Relaxed structures from a DFT study of Co at the Σ13 (510)[001] symmetric tilt grain boundary in fcc Cu

They can include metastable forms and reference structures, such as a clean host or a free molecule. Learned potentials proposed many of the starting structures, and made any amorphous part.

A periodic cell (CoCu203, net moment 1.9 μB), relaxed in r2SCAN with the first 36 atoms held:
204
Lattice="10.727 0 0 0 9.1162 0 0 0 24.288" pbc="T T T"
Cu 2.682 0.606 0
Cu 6.257 0.606 0
Cu 9.833 0.606 0
Cu 0.894 4.289 0
Cu 4.47 4.289 0
Cu 8.045 4.289 0
Cu 2.682 6.128 0
Cu 6.257 6.128 0
Cu 9.833 6.128 0
Cu 0.894 7.963 0
Cu 4.47 7.963 0
Cu 8.045 7.963 0
Cu 2.682 2.718 1.156
Cu 6.257 2.718 1.156
Cu 9.833 2.718 1.156
Cu 0.894 0.916 1.518
Cu 4.47 0.916 1.518
Cu 8.045 0.916 1.518
Cu 2.682 8.123 1.769
Cu 6.257 8.123 1.769
Cu 9.833 8.123 1.769
Cu 0.894 6.397 1.901
Cu 4.47 6.397 1.901
Cu 8.045 6.397 1.901
Cu 0.894 6.397 22.387
Cu 4.47 6.397 22.387
Cu 8.045 6.397 22.387
Cu 2.682 8.123 22.519
Cu 6.257 8.123 22.519
Cu 9.833 8.123 22.519
Cu 0.894 0.916 22.77
Cu 4.47 0.916 22.77
Cu 8.045 0.916 22.77
Cu 2.682 2.718 23.132
Cu 6.257 2.718 23.132
Cu 9.833 2.718 23.132
Cu 2.682 4.81 2.245
Cu 6.258 4.81 2.245
Cu 9.834 4.81 2.245
Cu 0.895 3.079 2.746
Cu 4.471 3.079 2.746
Cu 8.046 3.079 2.746
Cu 2.683 1.212 3.154
Cu 6.258 1.214 3.154
Cu 9.834 1.213 3.154
Cu 0.895 8.514 3.487
Cu 4.471 8.514 3.487
Cu 8.047 8.514 3.486
Cu 2.683 6.787 3.809
Cu 6.258 6.786 3.808
Cu 9.835 6.786 3.808
Cu 0.896 5.115 4.112
Cu 4.472 5.116 4.112
Cu 8.048 5.116 4.112
Cu 2.684 3.38 4.449
Cu 6.26 3.381 4.449
Cu 9.836 3.381 4.449
Cu 0.897 1.586 4.827
Cu 4.472 1.586 4.827
Cu 8.048 1.587 4.827
Cu 2.685 8.912 5.213
Cu 6.261 8.914 5.212
Cu 9.836 8.914 5.212
Cu 0.898 7.158 5.592
Cu 4.473 7.158 5.592
Cu 8.05 7.157 5.59
Cu 2.686 5.419 5.922
Cu 6.261 5.419 5.923
Cu 9.838 5.419 5.923
Cu 0.899 3.691 6.223
Cu 4.473 3.691 6.223
Cu 8.05 3.691 6.222
Cu 2.686 1.952 6.553
Cu 6.261 1.954 6.553
Cu 9.839 1.954 6.553
Cu 0.899 0.198 6.929
Cu 4.475 0.198 6.928
Cu 8.051 0.199 6.93
Cu 2.687 7.522 7.32
Cu 6.265 7.526 7.314
Cu 9.837 7.526 7.314
Cu 0.9 5.73 7.696
Cu 4.476 5.731 7.694
Cu 8.052 5.73 7.692
Cu 2.688 3.996 8.033
Cu 6.262 3.995 8.034
Cu 9.841 3.995 8.034
Cu 0.903 2.324 8.339
Cu 4.475 2.324 8.338
Cu 8.053 2.326 8.336
Cu 2.689 0.588 8.66
Cu 6.265 0.599 8.656
Cu 9.839 0.599 8.656
Cu 0.899 7.9 8.988
Cu 4.48 7.9 8.987
Cu 8.053 7.9 8.989
Cu 2.69 6.031 9.404
Cu 6.269 6.034 9.395
Cu 9.836 6.034 9.395
Cu 0.903 4.303 9.904
Cu 4.476 4.302 9.903
Cu 8.053 4.302 9.902
Cu 2.69 2.706 10.239
Cu 6.264 2.714 10.243
Cu 9.843 2.714 10.244
Cu 0.904 0.983 10.38
Cu 4.477 0.984 10.38
Cu 8.054 0.992 10.378
Cu 6.268 8.201 10.626
Cu 9.84 8.2 10.627
Co 2.691 8.189 10.653
Cu 0.89 6.401 10.985
Cu 4.49 6.401 10.985
Cu 8.052 6.397 10.989
Cu 2.691 1.15 12.15
Cu 0.905 2.987 12.148
Cu 4.477 2.987 12.147
Cu 8.055 2.983 12.146
Cu 2.69 4.831 12.089
Cu 6.268 4.821 12.128
Cu 9.839 4.822 12.127
Cu 8.054 8.508 12.148
Cu 6.269 1.153 12.15
Cu 9.84 1.152 12.15
Cu 0.89 8.509 12.162
Cu 4.493 8.509 12.161
Cu 0.907 6.39 13.298
Cu 4.476 6.391 13.298
Cu 8.055 6.395 13.301
Cu 2.692 8.198 13.663
Cu 6.276 8.197 13.676
Cu 9.834 8.197 13.676
Cu 0.903 0.995 13.921
Cu 4.48 0.994 13.921
Cu 8.055 0.991 13.919
Cu 2.692 2.723 14.045
Cu 6.268 2.719 14.048
Cu 9.842 2.719 14.048
Cu 0.904 4.304 14.393
Cu 4.481 4.304 14.393
Cu 8.056 4.304 14.391
Cu 2.691 6.036 14.895
Cu 6.265 6.033 14.892
Cu 9.844 6.033 14.892
Cu 0.903 7.899 15.298
Cu 4.478 7.899 15.299
Cu 8.054 7.896 15.309
Cu 2.689 0.6 15.634
Cu 6.265 0.601 15.636
Cu 9.841 0.601 15.636
Cu 0.902 2.329 15.958
Cu 4.476 2.329 15.957
Cu 8.053 2.329 15.957
Cu 2.69 3.997 16.259
Cu 6.266 3.996 16.26
Cu 9.841 3.996 16.259
Cu 0.901 5.732 16.596
Cu 4.477 5.732 16.596
Cu 8.053 5.731 16.596
Cu 2.689 7.528 16.97
Cu 6.263 7.526 16.973
Cu 9.843 7.526 16.973
Cu 0.9 0.2 17.359
Cu 4.476 0.2 17.359
Cu 8.051 0.201 17.36
Cu 2.687 1.954 17.74
Cu 6.262 1.954 17.74
Cu 9.839 1.954 17.74
Cu 0.899 3.693 18.072
Cu 4.474 3.693 18.072
Cu 8.05 3.692 18.072
Cu 2.687 5.422 18.365
Cu 6.263 5.421 18.366
Cu 9.838 5.421 18.366
Cu 0.899 7.16 18.697
Cu 4.473 7.16 18.697
Cu 8.05 7.16 18.697
Cu 2.686 8.913 19.077
Cu 6.261 8.913 19.077
Cu 9.837 8.913 19.077
Cu 0.897 1.586 19.465
Cu 4.472 1.586 19.464
Cu 8.048 1.586 19.465
Cu 2.684 3.382 19.841
Cu 6.26 3.382 19.84
Cu 9.836 3.382 19.84
Cu 0.896 5.118 20.177
Cu 4.471 5.118 20.177
Cu 8.047 5.118 20.177
Cu 2.684 6.786 20.481
Cu 6.26 6.786 20.48
Cu 9.836 6.786 20.48
Cu 0.896 8.514 20.802
Cu 4.471 8.515 20.802
Cu 8.047 8.514 20.802
Cu 2.683 1.213 21.135
Cu 6.258 1.213 21.135
Cu 9.834 1.213 21.135
Cu 0.894 3.079 21.542
Cu 4.47 3.079 21.542
Cu 8.046 3.079 21.542
Cu 2.681 4.81 22.045
Cu 6.256 4.81 22.045
Cu 9.832 4.81 22.045

A periodic cell (CoCu203, net moment 1.9 μB), relaxed in r2SCAN with the first 36 atoms held:
204
Lattice="10.727 0 0 0 9.1162 0 0 0 24.288" pbc="T T T"
Cu 2.682 0.606 0
Cu 6.257 0.606 0
Cu 9.833 0.606 0
Cu 0.894 4.289 0
Cu 4.47 4.289 0
Cu 8.045 4.289 0
Cu 2.682 6.128 0
Cu 6.257 6.128 0
Cu 9.833 6.128 0
Cu 0.894 7.963 0
Cu 4.47 7.963 0
Cu 8.045 7.963 0
Cu 2.682 2.718 1.156
Cu 6.257 2.718 1.156
Cu 9.833 2.718 1.156
Cu 0.894 0.916 1.518
Cu 4.47 0.916 1.518
Cu 8.045 0.916 1.518
Cu 2.682 8.123 1.769
Cu 6.257 8.123 1.769
Cu 9.833 8.123 1.769
Cu 0.894 6.397 1.901
Cu 4.47 6.397 1.901
Cu 8.045 6.397 1.901
Cu 0.894 6.397 22.387
Cu 4.47 6.397 22.387
Cu 8.045 6.397 22.387
Cu 2.682 8.123 22.519
Cu 6.257 8.123 22.519
Cu 9.833 8.123 22.519
Cu 0.894 0.916 22.77
Cu 4.47 0.916 22.77
Cu 8.045 0.916 22.77
Cu 2.682 2.718 23.132
Cu 6.257 2.718 23.132
Cu 9.833 2.718 23.132
Cu 2.682 4.81 2.245
Cu 6.258 4.81 2.245
Cu 9.834 4.81 2.245
Cu 0.895 3.079 2.746
Cu 4.471 3.079 2.746
Cu 8.046 3.079 2.746
Cu 2.683 1.213 3.154
Cu 6.258 1.213 3.154
Cu 9.834 1.213 3.154
Cu 0.896 8.514 3.487
Cu 4.471 8.514 3.487
Cu 8.046 8.515 3.487
Cu 2.683 6.786 3.809
Cu 6.258 6.787 3.808
Cu 9.835 6.787 3.808
Cu 0.897 5.116 4.112
Cu 4.471 5.116 4.112
Cu 8.048 5.116 4.111
Cu 6.26 3.381 4.449
Cu 9.835 3.38 4.449
Cu 2.684 3.38 4.451
Cu 0.898 1.586 4.827
Cu 4.472 1.586 4.828
Cu 8.048 1.586 4.827
Cu 2.685 8.913 5.213
Cu 6.26 8.914 5.213
Cu 9.838 8.915 5.212
Cu 0.898 7.158 5.591
Cu 4.473 7.158 5.591
Cu 8.049 7.159 5.591
Cu 2.686 5.419 5.926
Cu 6.262 5.42 5.921
Cu 9.836 5.42 5.921
Cu 0.897 3.69 6.222
Cu 4.475 3.691 6.221
Cu 8.049 3.691 6.221
Cu 2.687 1.952 6.555
Cu 6.261 1.953 6.553
Cu 9.838 1.954 6.552
Cu 0.9 0.198 6.932
Cu 4.474 0.198 6.932
Cu 8.05 0.199 6.931
Cu 2.687 7.521 7.322
Cu 6.263 7.528 7.315
Cu 9.839 7.528 7.315
Cu 0.898 5.73 7.695
Cu 4.477 5.731 7.695
Cu 8.051 5.731 7.691
Cu 2.689 3.995 8.032
Cu 6.264 3.995 8.034
Cu 9.838 3.994 8.033
Cu 0.902 2.325 8.338
Cu 4.476 2.324 8.338
Cu 8.052 2.324 8.336
Cu 2.689 0.592 8.663
Cu 6.264 0.598 8.658
Cu 9.841 0.598 8.658
Cu 0.902 7.898 8.993
Cu 4.476 7.899 8.994
Cu 8.053 7.9 8.989
Co 2.688 6.033 9.413
Cu 6.27 6.038 9.391
Cu 9.834 6.037 9.392
Cu 0.895 4.305 9.903
Cu 4.484 4.305 9.903
Cu 8.053 4.303 9.899
Cu 2.69 2.72 10.242
Cu 6.268 2.712 10.244
Cu 9.838 2.712 10.244
Cu 0.903 0.992 10.381
Cu 4.478 0.992 10.381
Cu 8.054 0.988 10.378
Cu 2.69 8.196 10.64
Cu 6.27 8.203 10.629
Cu 9.839 8.203 10.628
Cu 0.875 6.4 10.994
Cu 4.502 6.401 10.993
Cu 8.052 6.394 10.991
Cu 2.689 4.829 12.045
Cu 2.691 1.153 12.148
Cu 6.267 1.15 12.15
Cu 9.842 1.15 12.15
Cu 0.902 2.986 12.148
Cu 4.479 2.985 12.149
Cu 8.055 2.982 12.145
Cu 6.271 4.822 12.167
Cu 9.836 4.822 12.168
Cu 0.901 8.509 12.153
Cu 4.481 8.509 12.152
Cu 8.055 8.507 12.151
Cu 0.92 6.392 13.303
Cu 4.463 6.392 13.303
Cu 8.055 6.397 13.303
Cu 2.692 8.201 13.668
Cu 6.266 8.194 13.666
Cu 9.844 8.194 13.667
Cu 0.904 0.993 13.919
Cu 4.479 0.993 13.918
Cu 8.055 0.991 13.918
Cu 2.692 2.72 14.047
Cu 6.267 2.718 14.048
Cu 9.843 2.719 14.048
Cu 0.906 4.303 14.396
Cu 4.479 4.304 14.396
Cu 8.056 4.304 14.39
Cu 2.692 6.038 14.908
Cu 6.262 6.032 14.888
Cu 9.847 6.032 14.888
Cu 0.904 7.9 15.302
Cu 4.478 7.9 15.302
Cu 8.054 7.9 15.3
Cu 2.69 0.601 15.635
Cu 6.265 0.599 15.633
Cu 9.841 0.599 15.633
Cu 0.901 2.327 15.957
Cu 4.477 2.327 15.957
Cu 8.053 2.328 15.955
Cu 2.69 3.995 16.26
Cu 6.266 3.996 16.259
Cu 9.84 3.996 16.26
Cu 0.899 5.732 16.599
Cu 4.48 5.732 16.599
Cu 8.053 5.733 16.592
Cu 2.689 7.529 16.976
Cu 6.265 7.526 16.97
Cu 9.84 7.526 16.97
Cu 0.899 0.2 17.36
Cu 4.476 0.2 17.36
Cu 8.051 0.2 17.358
Cu 2.687 1.953 17.74
Cu 6.263 1.953 17.739
Cu 9.838 1.953 17.739
Cu 0.898 3.692 18.072
Cu 4.475 3.692 18.072
Cu 8.05 3.692 18.071
Cu 2.687 5.422 18.366
Cu 6.264 5.421 18.366
Cu 9.837 5.421 18.366
Cu 0.898 7.16 18.698
Cu 4.475 7.16 18.698
Cu 8.05 7.16 18.696
Cu 2.685 8.914 19.078
Cu 6.262 8.913 19.076
Cu 9.836 8.913 19.076
Cu 0.896 1.587 19.465
Cu 4.472 1.586 19.465
Cu 8.048 1.586 19.464
Cu 2.684 3.381 19.84
Cu 6.26 3.381 19.84
Cu 9.835 3.381 19.84
Cu 0.895 5.118 20.177
Cu 4.472 5.118 20.177
Cu 8.047 5.118 20.178
Cu 2.684 6.786 20.48
Cu 6.26 6.786 20.48
Cu 9.835 6.786 20.48
Cu 0.895 8.514 20.802
Cu 4.472 8.515 20.802
Cu 8.047 8.514 20.802
Cu 2.683 1.213 21.136
Cu 6.259 1.213 21.135
Cu 9.834 1.213 21.135
Cu 0.894 3.079 21.542
Cu 4.47 3.079 21.542
Cu 8.046 3.079 21.542
Cu 2.681 4.81 22.045
Cu 6.257 4.809 22.045
Cu 9.832 4.81 22.045

A periodic cell (CoCu203, net moment 1.9 μB), relaxed in r2SCAN with the first 36 atoms held:
204
Lattice="10.727 0 0 0 9.1162 0 0 0 24.288" pbc="T T T"
Cu 2.682 0.606 0
Cu 6.257 0.606 0
Cu 9.833 0.606 0
Cu 0.894 4.289 0
Cu 4.47 4.289 0
Cu 8.045 4.289 0
Cu 2.682 6.128 0
Cu 6.257 6.128 0
Cu 9.833 6.128 0
Cu 0.894 7.963 0
Cu 4.47 7.963 0
Cu 8.045 7.963 0
Cu 2.682 2.718 1.156
Cu 6.257 2.718 1.156
Cu 9.833 2.718 1.156
Cu 0.894 0.916 1.518
Cu 4.47 0.916 1.518
Cu 8.045 0.916 1.518
Cu 2.682 8.123 1.769
Cu 6.257 8.123 1.769
Cu 9.833 8.123 1.769
Cu 0.894 6.397 1.901
Cu 4.47 6.397 1.901
Cu 8.045 6.397 1.901
Cu 0.894 6.397 22.387
Cu 4.47 6.397 22.387
Cu 8.045 6.397 22.387
Cu 2.682 8.123 22.519
Cu 6.257 8.123 22.519
Cu 9.833 8.123 22.519
Cu 0.894 0.916 22.77
Cu 4.47 0.916 22.77
Cu 8.045 0.916 22.77
Cu 2.682 2.718 23.132
Cu 6.257 2.718 23.132
Cu 9.833 2.718 23.132
Cu 2.682 4.81 2.246
Cu 6.258 4.81 2.245
Cu 9.834 4.81 2.246
Cu 0.895 3.079 2.746
Cu 4.47 3.079 2.746
Cu 8.046 3.079 2.746
Cu 2.682 1.214 3.154
Cu 6.258 1.214 3.155
Cu 9.834 1.214 3.154
Cu 0.895 8.515 3.488
Cu 4.471 8.515 3.487
Cu 8.047 8.515 3.487
Cu 2.682 6.787 3.809
Cu 6.259 6.787 3.809
Cu 9.835 6.787 3.809
Cu 0.896 5.117 4.112
Cu 4.471 5.117 4.112
Cu 8.048 5.117 4.112
Cu 6.26 3.382 4.449
Cu 9.836 3.381 4.45
Cu 2.683 3.381 4.45
Cu 0.897 1.587 4.827
Cu 4.472 1.587 4.827
Cu 8.049 1.587 4.827
Cu 2.685 8.915 5.213
Cu 6.261 8.915 5.213
Cu 9.837 8.915 5.213
Cu 0.898 7.158 5.593
Cu 4.472 7.159 5.592
Cu 8.051 7.159 5.592
Cu 2.685 5.421 5.924
Cu 6.261 5.421 5.923
Cu 9.838 5.421 5.925
Cu 0.898 3.693 6.224
Cu 4.473 3.693 6.221
Cu 8.05 3.693 6.221
Cu 2.685 1.954 6.554
Cu 6.262 1.955 6.551
Cu 9.839 1.954 6.554
Cu 0.899 0.197 6.931
Cu 4.473 0.199 6.931
Cu 8.052 0.199 6.931
Cu 2.686 7.528 7.318
Cu 6.263 7.526 7.314
Cu 9.84 7.528 7.319
Cu 0.9 5.734 7.698
Cu 4.476 5.732 7.695
Cu 8.051 5.732 7.695
Cu 2.688 3.996 8.034
Cu 6.263 3.997 8.032
Cu 9.839 3.996 8.034
Cu 0.901 2.32 8.339
Cu 4.476 2.326 8.335
Cu 8.053 2.326 8.335
Cu 2.687 0.599 8.661
Cu 6.265 0.599 8.653
Cu 9.842 0.6 8.661
Cu 0.902 7.904 9
Cu 4.48 7.901 8.987
Cu 8.05 7.901 8.987
Cu 2.691 6.036 9.398
Cu 6.264 6.034 9.399
Cu 9.838 6.036 9.398
Cu 0.901 4.292 9.89
Cu 4.479 4.304 9.9
Cu 8.052 4.304 9.9
Cu 2.693 2.716 10.245
Cu 6.266 2.715 10.24
Cu 9.838 2.715 10.244
Cu 0.903 0.991 10.398
Cu 4.483 0.992 10.376
Cu 8.049 0.991 10.375
Cu 2.699 8.203 10.63
Cu 6.266 8.199 10.624
Cu 9.834 8.202 10.629
Cu 0.902 6.377 10.98
Cu 4.476 6.398 10.988
Cu 8.054 6.398 10.988
Cu 2.701 1.151 12.148
Cu 6.267 1.153 12.147
Cu 9.832 1.151 12.148
Cu 0.903 2.986 12.147
Cu 4.487 2.99 12.145
Cu 8.047 2.991 12.145
Cu 2.695 4.82 12.128
Cu 6.265 4.836 12.134
Cu 9.837 4.82 12.131
Cu 4.486 8.508 12.148
Cu 8.048 8.507 12.147
Co 0.902 8.452 12.155
Cu 0.904 6.367 13.304
Cu 4.479 6.395 13.301
Cu 8.055 6.395 13.301
Cu 2.703 8.2 13.668
Cu 6.267 8.197 13.67
Cu 9.831 8.198 13.668
Cu 0.903 0.991 13.899
Cu 4.484 0.991 13.919
Cu 8.05 0.99 13.919
Cu 2.695 2.717 14.045
Cu 6.267 2.717 14.049
Cu 9.839 2.717 14.045
Cu 0.904 4.29 14.405
Cu 4.481 4.304 14.39
Cu 8.054 4.304 14.39
Cu 2.693 6.033 14.894
Cu 6.266 6.032 14.893
Cu 9.841 6.033 14.894
Cu 0.902 7.9 15.288
Cu 4.482 7.898 15.305
Cu 8.049 7.898 15.306
Cu 2.688 0.599 15.63
Cu 6.265 0.599 15.638
Cu 9.842 0.599 15.63
Cu 0.901 2.32 15.954
Cu 4.476 2.327 15.956
Cu 8.052 2.327 15.956
Cu 2.689 3.994 16.259
Cu 6.265 3.995 16.259
Cu 9.84 3.994 16.259
Cu 0.901 5.733 16.594
Cu 4.477 5.731 16.597
Cu 8.052 5.731 16.596
Cu 2.687 7.528 16.969
Cu 6.264 7.525 16.976
Cu 9.842 7.527 16.97
Cu 0.899 0.196 17.358
Cu 4.473 0.2 17.359
Cu 8.053 0.2 17.36
Cu 2.686 1.952 17.738
Cu 6.262 1.953 17.74
Cu 9.839 1.952 17.738
Cu 0.898 3.691 18.069
Cu 4.473 3.691 18.071
Cu 8.05 3.691 18.071
Cu 2.686 5.421 18.364
Cu 6.262 5.42 18.366
Cu 9.838 5.421 18.364
Cu 0.898 7.159 18.696
Cu 4.472 7.159 18.698
Cu 8.051 7.159 18.698
Cu 2.685 8.913 19.077
Cu 6.261 8.913 19.077
Cu 9.837 8.913 19.077
Cu 0.896 1.585 19.464
Cu 4.471 1.586 19.464
Cu 8.048 1.586 19.464
Cu 2.683 3.38 19.839
Cu 6.26 3.381 19.84
Cu 9.836 3.38 19.839
Cu 0.895 5.117 20.177
Cu 4.471 5.117 20.177
Cu 8.047 5.117 20.177
Cu 2.683 6.785 20.48
Cu 6.26 6.786 20.48
Cu 9.836 6.785 20.48
Cu 0.896 8.514 20.802
Cu 4.471 8.514 20.802
Cu 8.047 8.514 20.802
Cu 2.683 1.213 21.135
Cu 6.258 1.213 21.135
Cu 9.834 1.213 21.135
Cu 0.894 3.079 21.542
Cu 4.47 3.079 21.541
Cu 8.046 3.079 21.542
Cu 2.681 4.809 22.044
Cu 6.256 4.809 22.044
Cu 9.832 4.809 22.044

A periodic cell (CoCu203, net moment 2 μB), relaxed in r2SCAN with the first 36 atoms held:
204
Lattice="10.727 0 0 0 9.1162 0 0 0 24.288" pbc="T T T"
Cu 2.682 0.606 0
Cu 6.257 0.606 0
Cu 9.833 0.606 0
Cu 0.894 4.289 0
Cu 4.47 4.289 0
Cu 8.045 4.289 0
Cu 2.682 6.128 0
Cu 6.257 6.128 0
Cu 9.833 6.128 0
Cu 0.894 7.963 0
Cu 4.47 7.963 0
Cu 8.045 7.963 0
Cu 2.682 2.718 1.156
Cu 6.257 2.718 1.156
Cu 9.833 2.718 1.156
Cu 0.894 0.916 1.518
Cu 4.47 0.916 1.518
Cu 8.045 0.916 1.518
Cu 2.682 8.123 1.769
Cu 6.257 8.123 1.769
Cu 9.833 8.123 1.769
Cu 0.894 6.397 1.901
Cu 4.47 6.397 1.901
Cu 8.045 6.397 1.901
Cu 0.894 6.397 22.387
Cu 4.47 6.397 22.387
Cu 8.045 6.397 22.387
Cu 2.682 8.123 22.519
Cu 6.257 8.123 22.519
Cu 9.833 8.123 22.519
Cu 0.894 0.916 22.77
Cu 4.47 0.916 22.77
Cu 8.045 0.916 22.77
Cu 2.682 2.718 23.132
Cu 6.257 2.718 23.132
Cu 9.833 2.718 23.132
Cu 2.682 4.81 2.245
Cu 6.258 4.81 2.246
Cu 9.833 4.81 2.245
Cu 0.895 3.079 2.746
Cu 4.471 3.079 2.746
Cu 8.046 3.079 2.747
Cu 2.683 1.214 3.154
Cu 6.258 1.214 3.154
Cu 9.834 1.214 3.154
Cu 0.896 8.515 3.488
Cu 4.471 8.515 3.488
Cu 8.047 8.515 3.487
Cu 2.683 6.787 3.81
Cu 6.258 6.787 3.809
Cu 9.835 6.787 3.809
Cu 0.897 5.116 4.112
Cu 4.471 5.117 4.112
Cu 8.048 5.117 4.112
Cu 9.836 3.382 4.45
Cu 2.684 3.382 4.45
Cu 6.259 3.382 4.45
Cu 0.897 1.588 4.827
Cu 4.472 1.588 4.828
Cu 8.048 1.587 4.827
Cu 2.685 8.915 5.214
Cu 6.261 8.915 5.213
Cu 9.837 8.915 5.213
Cu 0.898 7.158 5.593
Cu 4.473 7.158 5.593
Cu 8.049 7.159 5.592
Cu 2.686 5.42 5.926
Cu 6.261 5.42 5.924
Cu 9.838 5.42 5.924
Cu 0.899 3.693 6.224
Cu 4.473 3.693 6.224
Cu 8.05 3.692 6.223
Cu 2.687 1.956 6.555
Cu 6.262 1.955 6.552
Cu 9.838 1.955 6.552
Cu 0.9 0.2 6.931
Cu 4.474 0.2 6.931
Cu 8.051 0.199 6.931
Cu 2.687 7.527 7.319
Cu 6.263 7.527 7.316
Cu 9.839 7.527 7.317
Cu 0.901 5.732 7.698
Cu 4.475 5.732 7.698
Cu 8.052 5.731 7.694
Cu 2.688 3.998 8.04
Cu 6.262 3.996 8.035
Cu 9.841 3.996 8.035
Cu 0.901 2.326 8.338
Cu 4.477 2.326 8.338
Cu 8.053 2.326 8.336
Cu 2.689 0.599 8.66
Cu 6.266 0.598 8.656
Cu 9.84 0.598 8.656
Cu 0.902 7.902 8.99
Cu 4.478 7.902 8.99
Cu 8.053 7.899 8.99
Cu 2.689 6.035 9.404
Cu 6.267 6.036 9.396
Cu 9.838 6.035 9.397
Cu 0.901 4.302 9.911
Cu 4.479 4.302 9.91
Cu 8.053 4.302 9.899
Cu 2.691 2.716 10.248
Cu 6.269 2.711 10.242
Cu 9.839 2.711 10.242
Cu 0.902 0.989 10.377
Cu 4.48 0.988 10.377
Cu 8.055 0.987 10.377
Cu 2.691 8.198 10.632
Cu 6.268 8.198 10.627
Cu 9.841 8.198 10.627
Cu 0.896 6.402 10.987
Cu 4.484 6.402 10.987
Cu 8.052 6.393 10.989
Cu 6.272 1.146 12.148
Cu 9.838 1.146 12.148
Cu 2.691 1.15 12.148
Cu 0.896 2.973 12.147
Cu 4.488 2.972 12.146
Cu 8.055 2.985 12.146
Co 2.692 4.833 12.123
Cu 6.26 4.822 12.14
Cu 9.847 4.821 12.136
Cu 0.902 8.509 12.149
Cu 4.481 8.509 12.149
Cu 8.055 8.502 12.149
Cu 0.902 6.398 13.302
Cu 4.481 6.398 13.302
Cu 8.056 6.392 13.301
Cu 2.692 8.197 13.664
Cu 6.269 8.195 13.668
Cu 9.843 8.195 13.668
Cu 0.902 0.988 13.918
Cu 4.481 0.988 13.918
Cu 8.055 0.987 13.919
Cu 2.692 2.719 14.04
Cu 6.271 2.713 14.049
Cu 9.84 2.713 14.049
Cu 0.904 4.302 14.381
Cu 4.482 4.302 14.381
Cu 8.056 4.303 14.391
Cu 2.691 6.034 14.891
Cu 6.268 6.033 14.894
Cu 9.842 6.034 14.895
Cu 0.903 7.901 15.302
Cu 4.479 7.9 15.302
Cu 8.055 7.898 15.302
Cu 2.69 0.6 15.632
Cu 6.266 0.598 15.635
Cu 9.841 0.598 15.635
Cu 0.901 2.328 15.954
Cu 4.477 2.328 15.954
Cu 8.053 2.327 15.956
Cu 2.69 3.996 16.252
Cu 6.265 3.995 16.257
Cu 9.842 3.995 16.257
Cu 0.902 5.731 16.594
Cu 4.477 5.731 16.593
Cu 8.053 5.731 16.597
Cu 2.689 7.527 16.97
Cu 6.265 7.526 16.972
Cu 9.841 7.526 16.972
Cu 0.9 0.201 17.359
Cu 4.475 0.2 17.359
Cu 8.052 0.199 17.36
Cu 2.687 1.954 17.737
Cu 6.262 1.954 17.739
Cu 9.839 1.953 17.739
Cu 0.9 3.692 18.069
Cu 4.474 3.692 18.068
Cu 8.05 3.692 18.07
Cu 2.687 5.421 18.363
Cu 6.262 5.42 18.365
Cu 9.839 5.421 18.365
Cu 0.899 7.159 18.696
Cu 4.474 7.159 18.696
Cu 8.05 7.159 18.697
Cu 2.686 8.914 19.076
Cu 6.261 8.913 19.077
Cu 9.837 8.913 19.077
Cu 0.897 1.587 19.464
Cu 4.472 1.587 19.464
Cu 8.048 1.586 19.464
Cu 2.684 3.381 19.839
Cu 6.259 3.381 19.839
Cu 9.836 3.381 19.839
Cu 0.896 5.117 20.177
Cu 4.471 5.117 20.177
Cu 8.047 5.117 20.177
Cu 2.684 6.786 20.479
Cu 6.26 6.786 20.48
Cu 9.836 6.786 20.48
Cu 0.896 8.514 20.802
Cu 4.471 8.514 20.802
Cu 8.047 8.514 20.802
Cu 2.683 1.213 21.135
Cu 6.258 1.213 21.135
Cu 9.834 1.213 21.135
Cu 0.895 3.079 21.542
Cu 4.47 3.079 21.542
Cu 8.046 3.079 21.541
Cu 2.681 4.81 22.044
Cu 6.257 4.809 22.044
Cu 9.832 4.81 22.044
